Relaxed surfaces of CoP (Pnma)

Miller indices refer to the conventional cell with roughly a = 5.0 Å, b = 3.3 Å, c = 5.5 Å. A slab's termination, or an adsorbate's site, needn't be the most stable one. Unless it was free, the lattice is the bulk crystal's, which may come from another functional.

A (011) slab with H added as an adsorbate (Co32HP32, net moment 2.9 μB), relaxed in r2SCAN with the first 32 atoms held:
65
Lattice="5.004 6.4327 0 -5.004 6.4327 0 0 0 24.3097" pbc="T T F"
P -0.914 3.953 5.826
P -1.588 7.169 5.826
P 3.416 7.169 5.826
P -0.914 10.385 5.826
Co -0.03 2.057 6.746
Co -2.472 5.273 6.746
Co 2.532 5.273 6.746
Co -0.03 8.49 6.746
Co -0.063 5.832 6.911
Co -2.439 9.049 6.911
Co 2.565 9.049 6.911
Co -0.063 12.265 6.911
P 0.923 3.941 7.492
P -3.425 7.157 7.492
P 1.579 7.157 7.492
P 0.923 10.373 7.492
P -1.009 2.382 8.609
P -1.493 5.599 8.609
P 3.511 5.599 8.609
P -1.009 8.815 8.609
Co -0.008 0.547 9.416
Co -2.494 3.763 9.416
Co 2.51 3.763 9.416
Co -0.008 6.98 9.416
Co 0.013 4.226 9.622
Co -2.515 7.443 9.622
Co 2.489 7.443 9.622
Co 0.013 10.659 9.622
P 0.963 2.359 10.413
P -3.465 5.575 10.413
P 1.539 5.575 10.413
P 0.963 8.792 10.413
P -1.537 3.99 11.399
P -0.957 7.191 11.401
P 4.039 7.204 11.396
P -1.531 10.419 11.391
Co -0.012 5.324 12.234
Co -2.493 8.547 12.171
Co 2.512 8.554 12.18
Co -0.01 11.774 12.185
Co 0.001 2.578 12.394
Co -2.515 5.805 12.397
Co 2.501 5.798 12.402
Co 0.007 9.014 12.395
P 1.514 3.946 13.183
P -3.995 7.185 13.207
P 1.013 7.182 13.192
P 1.491 10.395 13.205
P -1.587 2.408 14.315
P -0.973 5.629 14.328
P 4.081 5.628 14.307
P -1.59 8.836 14.306
Co 0.062 3.752 14.86
Co -2.581 6.953 14.918
Co 2.439 6.959 14.912
Co 0.054 10.161 14.896
Co 0.024 1.082 15.069
Co -2.546 4.281 15.08
Co 2.481 4.271 15.052
Co 0.028 7.51 15.052
P 0.935 5.601 15.9
P 1.574 2.404 16.002
P -4.117 5.6 15.989
P 1.578 8.826 16.004
H 0.58 5.594 17.27

A (011) slab with S added as an adsorbate (Co32P32S, net moment 3.4 μB), relaxed in r2SCAN with the first 32 atoms held:
65
Lattice="5.004 6.4327 0 -5.004 6.4327 0 0 0 24.3097" pbc="T T F"
P -0.914 3.953 5.826
P -1.588 7.169 5.826
P 3.416 7.169 5.826
P -0.914 10.385 5.826
Co -0.03 2.057 6.746
Co -2.472 5.273 6.746
Co 2.532 5.273 6.746
Co -0.03 8.49 6.746
Co -0.063 5.832 6.911
Co -2.439 9.049 6.911
Co 2.565 9.049 6.911
Co -0.063 12.265 6.911
P 0.923 3.941 7.492
P -3.425 7.157 7.492
P 1.579 7.157 7.492
P 0.923 10.373 7.492
P -1.009 2.382 8.609
P -1.493 5.599 8.609
P 3.511 5.599 8.609
P -1.009 8.815 8.609
Co -0.008 0.547 9.416
Co -2.494 3.763 9.416
Co 2.51 3.763 9.416
Co -0.008 6.98 9.416
Co 0.013 4.226 9.622
Co -2.515 7.443 9.622
Co 2.489 7.443 9.622
Co 0.013 10.659 9.622
P 0.963 2.359 10.413
P -3.465 5.575 10.413
P 1.539 5.575 10.413
P 0.963 8.792 10.413
P -1.542 3.986 11.397
P -0.96 7.195 11.397
P 4.036 7.202 11.395
P -1.535 10.429 11.393
Co -0.012 5.333 12.188
Co 2.508 8.549 12.169
Co -2.489 8.553 12.155
Co -0.006 11.773 12.176
Co 0.006 2.585 12.396
Co -2.503 5.782 12.404
Co 2.491 5.804 12.407
Co 0.008 9.033 12.41
P 1.501 3.967 13.195
P -3.986 7.169 13.193
P 0.997 7.181 13.238
P 1.48 10.387 13.229
P -1.52 2.395 14.236
P -1.593 8.817 14.231
P -0.905 5.62 14.334
P 4.097 5.597 14.338
Co 0.089 3.727 14.881
Co -2.548 6.94 14.893
Co 2.468 6.949 14.939
Co 0.024 10.104 14.988
Co 0.052 1.054 15.052
Co -2.518 4.268 15.072
Co 2.489 4.258 15.059
Co 0.012 7.493 15.13
P 1.59 2.373 15.967
P -4.055 5.62 16.002
P 0.934 5.561 16.012
P 1.749 8.81 16.106
S -0.174 8.873 16.94
